Relaxed structures from a DFT study of the coincidence interface of Cu(111) with Al-terminated wurtzite AlN(0001)

They can include metastable forms and reference structures, such as a clean host or a free molecule. Learned potentials proposed many of the starting structures, and made any amorphous part.

A slab (Al36Cu91N36), relaxed in r2SCAN with the first 31 atoms held:
163
Lattice="8.849 2.1896 0 -6.3207 6.5687 0 0 0 35.5789" pbc="T T F"
Al -0.415 1.694 14.088
Al 2.531 2.423 14.114
Al 5.483 3.157 14.114
Al -2.521 3.886 14.113
Al 0.421 4.619 14.113
Al 3.371 5.346 14.114
Al -4.636 6.073 14.088
Al -1.685 6.801 14.113
Al 1.267 7.539 14.088
N 2.531 8.751 14.622
N -2.099 2.185 14.698
N 0.847 2.913 14.694
N 1.684 5.836 14.698
N 4.637 6.56 14.694
N -3.37 7.286 14.698
N -0.42 8.023 14.694
N 3.795 3.642 14.779
N -1.261 5.102 14.801
Cu 6.308 2.038 16.583
Cu -1.423 2.163 16.602
Cu 3.805 2.225 16.598
Cu 1.149 2.268 16.583
Cu 2.562 4.343 16.598
Cu 5.018 4.36 16.598
Cu 1.365 6.431 16.602
Cu 3.928 6.621 16.583
Cu -3.726 6.712 16.602
Cu 2.531 8.751 16.578
Cu -0.071 4.347 16.676
Cu -2.511 4.448 16.676
Cu -1.203 6.511 16.676
Al -2.1 2.184 6.53
Al 0.842 2.912 6.529
Al 3.795 3.642 6.531
Al -4.21 4.376 6.529
Al -1.261 5.102 6.523
Al 1.685 5.835 6.53
Al -3.369 7.288 6.53
Al -0.416 8.019 6.529
Al 2.531 8.751 6.548
N -0.419 1.697 7.165
N 2.53 2.425 7.152
N 5.482 3.156 7.152
N -2.526 3.886 7.156
N 0.424 4.615 7.156
N 3.373 5.347 7.152
N -4.632 6.075 7.165
N -1.683 6.805 7.156
N 1.266 7.535 7.165
Al -0.418 1.697 9.099
Al 2.531 2.425 9.087
Al 5.481 3.156 9.087
Al -2.526 3.886 9.088
Al 0.425 4.615 9.088
Al 3.373 5.346 9.087
Al -4.632 6.074 9.099
Al -1.683 6.806 9.088
Al 1.266 7.535 9.099
N 0.849 2.915 9.679
N 3.795 3.642 9.672
N 6.742 4.374 9.678
N -1.261 5.102 9.675
N 1.688 5.829 9.678
N 4.638 6.558 9.679
N -3.366 7.294 9.678
N -0.423 8.023 9.679
N 2.531 8.751 9.677
Al 0.849 2.915 11.602
Al 3.795 3.642 11.591
Al 6.743 4.376 11.601
Al -1.261 5.102 11.593
Al 1.686 5.829 11.601
Al 4.638 6.558 11.602
Al -3.365 7.291 11.601
Al -0.422 8.024 11.602
Al 2.531 8.751 11.601
N -0.419 1.701 12.165
N 2.538 2.428 12.19
N 5.475 3.161 12.19
N -2.522 3.891 12.192
N 0.418 4.616 12.192
N 3.372 5.338 12.19
N -4.628 6.073 12.165
N -1.68 6.8 12.192
N 1.263 7.532 12.165
Cu -0.021 1.453 18.616
Cu 2.498 1.491 18.643
Cu 6.306 3.595 18.643
Cu 2.58 5.841 18.643
Cu -5.042 5.852 18.616
Cu 1.279 8.001 18.616
Cu 5.039 1.444 18.661
Cu -1.273 3.619 18.696
Cu 3.795 3.642 18.667
Cu 1.27 3.664 18.661
Cu 0.029 5.834 18.696
Cu 5.077 5.819 18.661
Cu -2.54 5.854 18.696
Cu 1.262 0.724 20.712
Cu -2.528 2.901 20.737
Cu 0.007 2.91 20.73
Cu 2.529 2.916 20.733
Cu 5.057 2.909 20.733
Cu 7.589 2.908 20.712
Cu -3.794 5.1 20.73
Cu -1.261 5.102 20.743
Cu 1.278 5.106 20.737
Cu 3.799 5.102 20.733
Cu -2.535 7.3 20.737
Cu 0.003 7.297 20.73
Cu 2.534 7.295 20.712
Cu -1.261 2.181 22.788
Cu 1.268 2.181 22.789
Cu 3.795 2.185 22.798
Cu 6.324 2.185 22.789
Cu -2.527 4.371 22.794
Cu 0.005 4.372 22.794
Cu 2.533 4.371 22.798
Cu 5.058 4.371 22.798
Cu -3.792 6.562 22.788
Cu -1.262 6.564 22.794
Cu 1.268 6.564 22.788
Cu 3.793 6.562 22.789
Cu 2.531 8.751 22.78
Cu 0.002 1.452 24.849
Cu -5.055 5.833 24.849
Cu 1.268 8.022 24.849
Cu 2.53 1.453 24.854
Cu 5.06 1.453 24.855
Cu -1.261 3.642 24.853
Cu 1.267 3.641 24.855
Cu 3.795 3.642 24.861
Cu 6.324 3.642 24.854
Cu -2.526 5.832 24.853
Cu 0.003 5.833 24.853
Cu 2.531 5.833 24.854
Cu 5.059 5.833 24.855
Cu 1.266 0.723 26.911
Cu -2.525 2.912 26.912
Cu 0.003 2.912 26.912
Cu 2.531 2.912 26.915
Cu 5.059 2.912 26.915
Cu 7.588 2.912 26.911
Cu -3.791 5.102 26.912
Cu -1.261 5.102 26.911
Cu 1.267 5.103 26.912
Cu 3.795 5.102 26.915
Cu -2.526 7.292 26.912
Cu 0.003 7.293 26.912
Cu 2.531 7.292 26.911
Cu -1.261 2.183 28.954
Cu 1.267 2.182 28.955
Cu 3.795 2.182 28.956
Cu 6.324 2.183 28.955
Cu -2.525 4.372 28.954
Cu 0.003 4.373 28.954
Cu 2.531 4.373 28.956
Cu 5.06 4.372 28.956
Cu -3.79 6.561 28.954
Cu -1.262 6.562 28.954
Cu 1.266 6.563 28.954
Cu 3.795 6.562 28.955
Cu 2.531 8.751 28.953

A slab (Al36Cu91N36), relaxed in r2SCAN with the first 31 atoms held:
163
Lattice="8.849 2.1896 0 -6.3207 6.5687 0 0 0 35.9293" pbc="T T F"
Al -0.415 1.695 16.543
Al -4.635 6.074 16.543
Al 1.267 7.54 16.543
Al 2.532 2.424 16.568
Al 5.483 3.158 16.568
Al -2.521 3.887 16.568
Al 0.422 4.62 16.568
Al 3.372 5.347 16.568
Al -1.684 6.802 16.568
N 0.848 2.913 17.149
N 4.638 6.561 17.149
N -0.419 8.024 17.149
N 2.532 8.752 17.076
N -2.098 2.185 17.153
N 3.796 3.643 17.234
N 1.684 5.836 17.153
N -3.369 7.286 17.153
N -1.261 5.103 17.255
Cu 6.308 2.039 19.037
Cu 1.15 2.269 19.037
Cu 3.929 6.621 19.037
Cu 2.532 8.752 19.033
Cu -1.423 2.164 19.057
Cu 3.806 2.225 19.052
Cu -0.07 4.348 19.131
Cu 2.563 4.343 19.052
Cu -2.51 4.449 19.131
Cu 5.019 4.361 19.052
Cu 1.365 6.432 19.057
Cu -1.202 6.512 19.131
Cu -3.725 6.712 19.057
Cu 0.083 0.033 6.5
Cu 1.376 2.187 6.642
Cu -3.734 6.551 6.631
Cu 3.826 6.593 6.612
Cu -1.13 2.224 6.682
Cu 6.417 2.264 6.656
Cu 1.314 6.646 6.658
Cu 3.877 2.202 6.764
Cu -2.467 4.38 6.812
Cu 0.099 4.42 6.835
Cu 2.591 4.414 6.762
Cu 5.131 4.417 6.77
Cu -1.207 6.608 6.818
Al 2.968 0.744 8.973
Al 0.834 2.923 8.976
Al 3.798 3.644 8.972
Al -4.194 4.375 8.972
Al 6.724 4.378 8.978
Al -1.258 5.106 8.996
Al 1.695 5.809 8.977
Al -0.422 8.012 8.976
Al 2.527 8.751 8.984
N -0.428 1.697 9.609
N 2.523 2.434 9.622
N 5.48 3.149 9.627
N -2.523 3.889 9.638
N 0.424 4.616 9.642
N 3.384 5.351 9.621
N -4.626 6.085 9.599
N -1.683 6.807 9.639
N 1.271 7.525 9.608
Al -0.421 1.699 11.529
Al 2.53 2.428 11.53
Al 5.481 3.156 11.533
Al -2.526 3.888 11.54
Al 0.425 4.615 11.543
Al 3.376 5.347 11.53
Al -4.629 6.078 11.523
Al -1.681 6.808 11.541
Al 1.268 7.532 11.528
N 0.846 2.912 12.142
N 3.795 3.644 12.138
N 6.742 4.374 12.141
N -1.261 5.104 12.146
N 1.691 5.83 12.141
N 4.637 6.564 12.139
N -3.367 7.295 12.139
N -0.417 8.024 12.142
N 2.532 8.752 12.124
Al -2.105 2.186 14.049
Al 0.848 2.913 14.05
Al 3.796 3.643 14.041
Al -1.261 5.103 14.046
Al 1.688 5.831 14.049
Al 4.638 6.561 14.048
Al -3.366 7.292 14.047
Al -0.419 8.024 14.05
Al 2.532 8.752 14.039
N -0.419 1.7 14.634
N -4.629 6.075 14.633
N 1.265 7.534 14.634
N 2.538 2.429 14.658
N 5.476 3.161 14.658
N -2.523 3.891 14.66
N 0.42 4.616 14.66
N 3.374 5.34 14.658
N -1.68 6.802 14.66
Cu 5.041 1.445 21.115
Cu -0.019 1.454 21.071
Cu 2.501 1.491 21.098
Cu 3.796 3.643 21.121
Cu 6.308 3.597 21.098
Cu 1.27 3.664 21.115
Cu 2.58 5.842 21.098
Cu 5.077 5.821 21.115
Cu -5.041 5.853 21.071
Cu 1.28 8.002 21.071
Cu -1.272 3.621 21.151
Cu 0.029 5.834 21.151
Cu -2.538 5.855 21.151
Cu 1.264 0.725 23.166
Cu -2.526 2.902 23.191
Cu 0.009 2.911 23.184
Cu 2.531 2.918 23.187
Cu 5.058 2.91 23.187
Cu 7.591 2.909 23.166
Cu -3.793 5.101 23.184
Cu -1.26 5.103 23.197
Cu 1.28 5.108 23.191
Cu 3.801 5.103 23.187
Cu -2.534 7.301 23.191
Cu 0.004 7.299 23.184
Cu 2.536 7.296 23.165
Cu -1.258 2.182 25.24
Cu 1.27 2.182 25.241
Cu 6.326 2.187 25.241
Cu -2.525 4.372 25.246
Cu 0.007 4.374 25.245
Cu -6.316 6.563 25.232
Cu -3.79 6.563 25.24
Cu -1.261 6.565 25.246
Cu 1.27 6.566 25.24
Cu 3.795 6.563 25.241
Cu 3.797 2.186 25.25
Cu 2.535 4.373 25.25
Cu 5.06 4.373 25.25
Cu 0.005 1.453 27.297
Cu 2.533 1.454 27.302
Cu 5.062 1.455 27.303
Cu -1.259 3.643 27.3
Cu 1.269 3.644 27.303
Cu 3.797 3.644 27.309
Cu 6.326 3.644 27.302
Cu -5.053 5.834 27.297
Cu -2.525 5.834 27.3
Cu 0.006 5.835 27.3
Cu 2.534 5.834 27.302
Cu 5.061 5.834 27.303
Cu 1.27 8.024 27.297
Cu 1.268 0.724 29.342
Cu -2.523 2.914 29.343
Cu 0.005 2.913 29.341
Cu 2.532 2.914 29.346
Cu 5.062 2.914 29.346
Cu 7.59 2.914 29.342
Cu -3.788 5.105 29.342
Cu -1.259 5.104 29.339
Cu 1.269 5.105 29.342
Cu 3.798 5.105 29.346
Cu -2.524 7.293 29.343
Cu 0.006 7.294 29.341
Cu 2.533 7.294 29.342

A periodic cell (Al36Cu91N36), relaxed in r2SCAN with the first 31 atoms held:
163
Lattice="8.849 2.1896 0 -6.3207 6.5687 0 0 0 24.834" pbc="T T T"
Cu 6.308 2.039 0.906
Cu -1.423 2.164 0.926
Cu 3.806 2.225 0.921
Cu 1.15 2.269 0.906
Cu 2.563 4.343 0.921
Cu 5.019 4.361 0.921
Cu 1.365 6.432 0.926
Cu 3.929 6.621 0.906
Cu -3.725 6.712 0.926
Cu 2.532 8.752 0.902
Cu -0.07 4.348 1
Cu -2.51 4.449 1
Cu -1.202 6.512 1
Al -0.415 1.695 23.246
Al -4.635 6.074 23.246
Al 1.267 7.54 23.246
Al 2.532 2.424 23.271
Al 5.483 3.158 23.271
Al -2.521 3.887 23.271
Al 0.422 4.62 23.271
Al 3.372 5.347 23.271
Al -1.684 6.802 23.271
N 2.532 8.752 23.779
N -2.098 2.185 23.856
N 0.848 2.913 23.851
N 3.796 3.643 23.937
N 1.684 5.836 23.856
N 4.638 6.561 23.851
N -3.369 7.286 23.856
N -0.419 8.024 23.851
N -1.261 5.103 23.958
Cu -0.019 1.453 2.941
Cu -5.043 5.852 2.941
Cu 1.279 8.003 2.941
Cu 5.043 1.445 2.984
Cu 2.502 1.488 2.966
Cu -1.272 3.621 3.02
Cu 3.796 3.643 2.988
Cu 6.309 3.6 2.966
Cu 1.269 3.662 2.984
Cu 0.028 5.833 3.02
Cu 2.577 5.841 2.966
Cu 5.075 5.822 2.984
Cu -2.538 5.853 3.02
Cu 1.265 0.723 5.035
Cu 7.59 2.911 5.035
Cu 2.533 7.295 5.035
Cu -2.529 2.906 5.06
Cu 0.007 2.91 5.054
Cu 2.531 2.914 5.051
Cu 5.059 2.912 5.051
Cu -3.794 5.101 5.054
Cu -1.261 5.103 5.072
Cu 1.276 5.103 5.06
Cu 3.797 5.103 5.051
Cu -2.529 7.299 5.06
Cu 0.004 7.297 5.054
Cu -1.264 2.186 7.111
Cu 1.27 2.182 7.108
Cu 3.8 2.186 7.114
Cu 6.324 2.186 7.108
Cu -2.527 4.375 7.126
Cu 0.002 4.37 7.126
Cu 2.531 4.368 7.114
Cu 5.056 4.376 7.114
Cu -3.785 6.564 7.111
Cu -1.258 6.563 7.126
Cu 1.266 6.558 7.111
Cu 3.793 6.561 7.108
Cu 2.532 8.752 7.098
Cu 0.001 1.459 9.161
Cu 2.539 1.458 9.169
Cu 5.06 1.455 9.182
Cu -1.266 3.647 9.2
Cu 1.268 3.642 9.182
Cu 3.796 3.643 9.171
Cu 6.316 3.647 9.169
Cu -5.048 5.832 9.161
Cu -2.519 5.835 9.2
Cu 0.002 5.826 9.2
Cu 2.532 5.824 9.169
Cu 5.059 5.832 9.182
Cu 1.264 8.018 9.161
Cu 1.277 0.724 11.194
Cu 0.014 2.922 11.24
Cu 2.543 2.917 11.233
Cu 5.051 2.921 11.233
Cu 7.583 2.921 11.194
Cu -3.787 5.089 11.24
Cu 3.793 5.091 11.233
Cu -0.009 7.297 11.24
Cu 2.527 7.284 11.194
Cu -2.529 2.912 11.254
Cu -1.261 5.103 11.298
Cu 1.271 5.1 11.254
Cu -2.525 7.296 11.254
Cu 2.532 8.752 13.203
Cu -1.238 2.184 13.295
Cu 1.28 2.162 13.282
Cu 6.336 2.205 13.282
Cu -3.8 6.542 13.295
Cu 1.255 6.582 13.295
Cu 3.77 6.562 13.282
Cu 3.803 2.179 13.361
Cu -2.533 4.363 13.402
Cu 0.015 4.371 13.402
Cu 2.524 4.369 13.361
Cu 5.06 4.381 13.361
Cu -1.265 6.574 13.402
Al 2.965 0.742 15.674
Al 0.835 2.918 15.673
Al 3.796 3.643 15.657
Al -4.201 4.38 15.673
Al 6.724 4.374 15.674
Al -1.261 5.103 15.677
Al 1.699 5.813 15.674
Al -0.417 8.01 15.673
Al 2.532 8.752 15.695
N -0.43 1.699 16.322
N 2.526 2.435 16.327
N 5.477 3.147 16.327
N -2.524 3.889 16.332
N 0.422 4.615 16.332
N 3.384 5.347 16.327
N -4.624 6.085 16.322
N -1.68 6.804 16.332
N 1.271 7.524 16.322
Al -0.422 1.699 18.232
Al 2.531 2.428 18.23
Al 5.48 3.155 18.23
Al -2.527 3.888 18.234
Al 0.424 4.614 18.234
Al 3.376 5.345 18.23
Al -4.628 6.078 18.232
Al -1.68 6.806 18.234
Al 1.267 7.531 18.232
N 0.847 2.913 18.847
N 3.796 3.643 18.845
N 6.74 4.375 18.846
N -1.261 5.103 18.848
N 1.69 5.827 18.846
N 4.638 6.562 18.847
N -3.364 7.296 18.846
N -0.418 8.023 18.847
N 2.532 8.752 18.835
Al 0.848 2.914 20.749
Al 3.796 3.643 20.742
Al 6.744 4.376 20.748
Al -1.261 5.103 20.745
Al 1.687 5.83 20.748
Al 4.638 6.56 20.749
Al -3.364 7.292 20.748
Al -0.42 8.024 20.749
Al 2.532 8.752 20.742
N -0.419 1.701 21.341
N -4.628 6.075 21.341
N 1.265 7.533 21.341
N 2.538 2.429 21.367
N 5.476 3.16 21.367
N -2.522 3.891 21.368
N 0.419 4.616 21.368
N 3.373 5.339 21.367
N -1.679 6.801 21.368

A slab (Al36Cu91N36), relaxed in r2SCAN with the first 31 atoms held:
163
Lattice="8.849 2.1896 0 -6.3207 6.5687 0 0 0 35.5789" pbc="T T F"
Al -0.415 1.694 14.088
Al 2.531 2.423 14.114
Al 5.483 3.157 14.114
Al -2.521 3.886 14.113
Al 0.422 4.619 14.113
Al 3.371 5.346 14.114
Al -4.636 6.073 14.088
Al -1.685 6.801 14.113
Al 1.267 7.539 14.088
N 2.531 8.751 14.622
N -2.099 2.185 14.698
N 0.847 2.913 14.694
N 1.684 5.836 14.698
N 4.637 6.56 14.694
N -3.369 7.286 14.698
N -0.42 8.023 14.694
N 3.795 3.642 14.779
N -1.261 5.102 14.801
Cu 6.308 2.038 16.583
Cu -1.423 2.163 16.602
Cu 3.805 2.225 16.598
Cu 1.149 2.268 16.583
Cu 2.562 4.343 16.598
Cu 5.018 4.36 16.598
Cu 1.365 6.431 16.602
Cu 3.928 6.621 16.583
Cu -3.726 6.712 16.602
Cu 2.531 8.751 16.578
Cu -0.071 4.347 16.676
Cu -2.511 4.448 16.676
Cu -1.203 6.511 16.676
Al 0.844 2.911 6.434
Al 3.795 3.642 6.431
Al -1.261 5.102 6.43
Al 4.638 6.564 6.434
Al -0.417 8.021 6.434
Al 2.531 8.751 6.442
Al 6.747 4.372 6.806
Al 1.688 5.833 6.806
Al -3.369 7.29 6.806
N -0.397 1.691 7.167
N 2.526 2.446 7.159
N 5.466 3.141 7.159
N -2.531 3.906 7.159
N 0.409 4.601 7.159
N 3.394 5.34 7.159
N -4.647 6.059 7.167
N -1.662 6.799 7.159
N 1.261 7.556 7.167
Al -0.396 1.691 9.095
Al 2.526 2.449 9.086
Al 5.464 3.14 9.086
Al -2.532 3.909 9.086
Al 0.408 4.598 9.086
Al 3.396 5.339 9.086
Al -4.649 6.058 9.095
Al -1.66 6.799 9.086
Al 1.26 7.558 9.095
N 6.742 4.374 9.645
N 1.689 5.829 9.645
N -3.366 7.293 9.645
N 0.849 2.915 9.695
N 3.795 3.642 9.69
N -1.261 5.102 9.691
N 4.638 6.558 9.695
N -0.422 8.023 9.695
N 2.531 8.751 9.693
Al 0.849 2.914 11.608
Al 3.795 3.642 11.598
Al 6.743 4.376 11.587
Al -1.261 5.102 11.599
Al 1.686 5.829 11.587
Al 4.638 6.558 11.608
Al -3.365 7.291 11.587
Al -0.422 8.023 11.608
Al 2.531 8.751 11.606
N -0.423 1.702 12.167
N 2.539 2.425 12.191
N 5.478 3.163 12.191
N -2.521 3.887 12.193
N 0.421 4.619 12.193
N 3.369 5.339 12.191
N -4.625 6.076 12.167
N -1.684 6.801 12.193
N 1.264 7.528 12.167
Cu -0.021 1.453 18.616
Cu 2.499 1.491 18.643
Cu 6.307 3.595 18.643
Cu 2.58 5.841 18.643
Cu -5.042 5.852 18.616
Cu 1.279 8.001 18.616
Cu 5.04 1.444 18.661
Cu -1.273 3.619 18.696
Cu 3.795 3.642 18.667
Cu 1.27 3.664 18.661
Cu 0.029 5.834 18.696
Cu 5.077 5.819 18.661
Cu -2.54 5.854 18.696
Cu 1.262 0.724 20.712
Cu -2.528 2.901 20.737
Cu 0.007 2.91 20.73
Cu 2.529 2.916 20.733
Cu 5.057 2.909 20.733
Cu 7.589 2.908 20.712
Cu -3.794 5.1 20.73
Cu -1.261 5.102 20.743
Cu 1.278 5.106 20.737
Cu 3.799 5.102 20.733
Cu -2.534 7.3 20.737
Cu 0.003 7.297 20.73
Cu 2.534 7.295 20.712
Cu -1.261 2.181 22.788
Cu 1.268 2.181 22.789
Cu 3.795 2.185 22.798
Cu 6.324 2.185 22.789
Cu -2.527 4.371 22.794
Cu 0.005 4.372 22.794
Cu 2.533 4.371 22.798
Cu 5.058 4.371 22.798
Cu -3.792 6.562 22.788
Cu -1.262 6.564 22.794
Cu 1.268 6.564 22.788
Cu 3.793 6.562 22.789
Cu 2.531 8.751 22.78
Cu 0.002 1.452 24.849
Cu -5.055 5.833 24.849
Cu 1.268 8.022 24.849
Cu 2.531 1.453 24.855
Cu 5.06 1.453 24.855
Cu -1.261 3.642 24.853
Cu 1.267 3.641 24.855
Cu 3.795 3.642 24.861
Cu 6.324 3.642 24.855
Cu -2.526 5.832 24.853
Cu 0.003 5.832 24.853
Cu 2.531 5.833 24.855
Cu 5.059 5.833 24.855
Cu 1.266 0.723 26.911
Cu -2.525 2.912 26.913
Cu 0.003 2.912 26.912
Cu 2.531 2.912 26.915
Cu 5.06 2.912 26.915
Cu 7.588 2.912 26.911
Cu -3.791 5.102 26.912
Cu -1.261 5.102 26.911
Cu 1.267 5.103 26.913
Cu 3.795 5.102 26.915
Cu -2.526 7.292 26.913
Cu 0.003 7.293 26.912
Cu 2.531 7.292 26.911
Cu -1.26 2.183 28.954
Cu 1.267 2.182 28.955
Cu 3.795 2.182 28.956
Cu 6.324 2.183 28.955
Cu -2.525 4.372 28.954
Cu 0.003 4.373 28.954
Cu 2.531 4.373 28.956
Cu 5.06 4.372 28.956
Cu -3.79 6.561 28.954
Cu -1.262 6.562 28.954
Cu 1.266 6.563 28.954
Cu 3.795 6.562 28.955
Cu 2.531 8.751 28.953

A periodic cell (Al72Cu91N72), relaxed in r2SCAN with the first 31 atoms held:
235
Lattice="8.849 2.1896 0 -6.3207 6.5687 0 0 0 34.8996" pbc="T T T"
Cu 6.308 2.039 0.906
Cu -1.423 2.164 0.926
Cu 3.806 2.225 0.921
Cu 1.15 2.269 0.906
Cu 2.563 4.343 0.921
Cu 5.019 4.361 0.921
Cu 1.365 6.432 0.926
Cu 3.929 6.621 0.906
Cu -3.725 6.712 0.926
Cu 2.532 8.752 0.902
Cu -0.07 4.348 1
Cu -2.51 4.449 1
Cu -1.202 6.512 1
Al -0.415 1.695 33.311
Al 2.532 2.424 33.336
Al 5.483 3.158 33.336
Al -2.521 3.887 33.336
Al 0.422 4.62 33.336
Al 3.372 5.347 33.336
Al -4.635 6.074 33.311
Al -1.684 6.802 33.336
Al 1.267 7.54 33.311
N 2.532 8.752 33.845
N -2.098 2.185 33.921
N 0.848 2.913 33.917
N 1.684 5.836 33.921
N 4.638 6.561 33.917
N -3.369 7.286 33.921
N -0.419 8.024 33.917
N 3.796 3.643 34.002
N -1.261 5.103 34.023
Cu -0.019 1.453 2.941
Cu -5.043 5.852 2.941
Cu 1.279 8.003 2.941
Cu 5.043 1.445 2.984
Cu 2.502 1.488 2.967
Cu -1.272 3.621 3.021
Cu 3.796 3.643 2.988
Cu 6.309 3.6 2.967
Cu 1.269 3.662 2.984
Cu 0.028 5.833 3.021
Cu 2.576 5.841 2.967
Cu 5.075 5.822 2.984
Cu -2.538 5.853 3.021
Cu 1.265 0.723 5.035
Cu 7.59 2.911 5.035
Cu 2.533 7.295 5.035
Cu -2.529 2.906 5.06
Cu 0.007 2.91 5.054
Cu 2.531 2.914 5.051
Cu 5.059 2.912 5.051
Cu -3.794 5.101 5.054
Cu -1.261 5.103 5.072
Cu 1.275 5.103 5.06
Cu 3.797 5.103 5.051
Cu -2.529 7.299 5.06
Cu 0.004 7.297 5.054
Cu -1.264 2.187 7.111
Cu 1.27 2.182 7.108
Cu 3.8 2.186 7.114
Cu 6.324 2.186 7.108
Cu -2.527 4.375 7.126
Cu 0.002 4.37 7.126
Cu 2.531 4.368 7.114
Cu 5.056 4.376 7.114
Cu -3.785 6.564 7.111
Cu -1.258 6.563 7.126
Cu 1.266 6.558 7.111
Cu 3.793 6.561 7.108
Cu 2.532 8.752 7.098
Cu 0.001 1.459 9.16
Cu 2.539 1.458 9.169
Cu 5.06 1.455 9.182
Cu -1.266 3.647 9.2
Cu 1.268 3.642 9.182
Cu 3.796 3.643 9.171
Cu 6.316 3.647 9.169
Cu -5.048 5.832 9.16
Cu -2.519 5.835 9.2
Cu 0.002 5.826 9.2
Cu 2.532 5.824 9.169
Cu 5.058 5.832 9.182
Cu 1.264 8.018 9.16
Cu 1.278 0.724 11.193
Cu 0.014 2.921 11.24
Cu 2.543 2.916 11.233
Cu 5.051 2.921 11.233
Cu 7.582 2.922 11.193
Cu -3.787 5.09 11.24
Cu 3.793 5.091 11.233
Cu -0.009 7.297 11.24
Cu 2.527 7.283 11.193
Cu -2.529 2.912 11.254
Cu -1.261 5.103 11.298
Cu 1.27 5.1 11.254
Cu -2.524 7.297 11.254
Cu 2.532 8.752 13.199
Cu -1.239 2.184 13.294
Cu 1.28 2.161 13.282
Cu 6.337 2.205 13.282
Cu -3.8 6.543 13.294
Cu 1.256 6.581 13.294
Cu 3.77 6.563 13.282
Cu 3.803 2.178 13.363
Cu -2.533 4.364 13.403
Cu 0.015 4.37 13.403
Cu 2.523 4.369 13.363
Cu 5.06 4.382 13.363
Cu -1.264 6.573 13.403
Al 2.965 0.743 15.67
Al 0.835 2.919 15.669
Al 3.796 3.643 15.655
Al -4.2 4.379 15.669
Al 6.722 4.374 15.67
Al -1.261 5.103 15.675
Al 1.699 5.812 15.67
Al -0.418 8.01 15.669
Al 2.532 8.752 15.683
N -0.43 1.698 16.32
N 2.525 2.435 16.33
N 5.477 3.147 16.33
N -2.524 3.889 16.335
N 0.422 4.616 16.335
N 3.385 5.347 16.33
N -4.625 6.086 16.32
N -1.681 6.804 16.335
N 1.272 7.524 16.32
Al -0.422 1.698 18.223
Al 2.531 2.429 18.228
Al 5.48 3.155 18.228
Al -2.526 3.888 18.233
Al 0.423 4.614 18.233
Al 3.376 5.346 18.228
Al -4.629 6.079 18.223
Al -1.68 6.805 18.233
Al 1.269 7.531 18.223
N 0.844 2.91 18.848
N 3.796 3.643 18.85
N -4.212 4.376 18.848
N 6.743 4.373 18.848
N 1.69 5.83 18.848
N -3.366 7.294 18.848
N -0.415 8.021 18.848
N 2.532 8.752 18.841
N -1.261 5.103 18.853
Al 0.845 2.912 20.745
Al 3.796 3.643 20.746
Al 6.745 4.373 20.745
Al -1.261 5.103 20.749
Al 1.689 5.832 20.745
Al 4.638 6.564 20.745
Al -3.368 7.293 20.745
Al -0.417 8.022 20.745
Al 2.532 8.752 20.741
N -0.419 1.695 21.364
N 2.531 2.427 21.365
N 5.481 3.156 21.365
N -2.526 3.886 21.365
N 0.425 4.615 21.365
N 3.375 5.346 21.365
N -4.633 6.077 21.364
N -1.682 6.806 21.365
N 1.269 7.536 21.364
Al -0.418 1.696 23.262
Al 2.531 2.426 23.262
Al 5.481 3.156 23.262
Al -2.525 3.886 23.262
Al 0.425 4.616 23.262
Al 3.374 5.346 23.262
Al -4.633 6.076 23.262
Al -1.682 6.806 23.262
Al 1.268 7.536 23.262
N 0.846 2.913 23.881
N 3.796 3.643 23.881
N 6.745 4.373 23.881
N -1.261 5.103 23.88
N 1.689 5.833 23.881
N 4.638 6.563 23.881
N -3.368 7.292 23.881
N -0.418 8.022 23.881
N 2.532 8.752 23.883
Al 0.846 2.913 25.778
Al 3.796 3.643 25.777
Al 6.746 4.373 25.778
Al -1.261 5.103 25.777
Al 1.689 5.833 25.778
Al 4.638 6.563 25.778
Al -3.368 7.292 25.778
Al -0.418 8.022 25.778
Al 2.532 8.752 25.782
N -0.418 1.698 26.4
N 2.532 2.426 26.397
N 5.481 3.157 26.397
N -2.525 3.886 26.396
N 0.424 4.616 26.396
N 3.374 5.346 26.397
N -4.631 6.076 26.4
N -1.682 6.806 26.396
N 1.267 7.535 26.4
Al -0.418 1.698 28.298
Al 2.532 2.426 28.293
Al 5.481 3.157 28.293
Al -2.526 3.886 28.293
Al 0.425 4.616 28.293
Al 3.374 5.346 28.293
Al -4.631 6.075 28.298
Al -1.682 6.807 28.293
Al 1.267 7.535 28.298
N 0.849 2.915 28.915
N 3.796 3.643 28.912
N 6.743 4.374 28.914
N -1.261 5.103 28.912
N 1.689 5.83 28.914
N 4.639 6.559 28.915
N -3.366 7.294 28.914
N -0.421 8.023 28.915
N 2.532 8.752 28.911
Al -2.105 2.186 30.812
Al 0.849 2.915 30.813
Al 3.796 3.643 30.806
Al -1.261 5.103 30.806
Al 1.687 5.83 30.812
Al 4.639 6.559 30.813
Al -3.365 7.292 30.812
Al -0.421 8.023 30.813
Al 2.532 8.752 30.809
N -0.419 1.701 31.411
N 2.538 2.429 31.436
N 5.476 3.161 31.436
N -2.521 3.891 31.437
N 0.418 4.617 31.437
N 3.373 5.339 31.436
N -4.628 6.074 31.411
N -1.68 6.8 31.437
N 1.263 7.533 31.411
